Relaxed crystal structures

BeO (P63/mmc), relaxed in r2SCAN:
{"group": "P6_3/mmc", "cell": {"a": 2.68, "c": 5.423}, "sites": [["Be", "2c", "1/3", "2/3", 0.25], ["O", "2d", "1/3", "2/3", 0.75]]}

AlBO3 (Pbcn), relaxed in r2SCAN:
{"group": "Pbcn", "cell": {"a": 8.414, "b": 7.856, "c": 4.871}, "sites": [["Al", "4c", 0, 0.1033, 0.75], ["Al", "4c", 0, 0.2854, 0.25], ["B", "8d", 0.2949, 0.0836, 0.0526], ["O", "8d", 0.1178, 0.0946, 0.075], ["O", "8d", 0.3825, 0.2408, 0.0674], ["O", "8d", 0.3453, 0.9604, 0.2581]]}
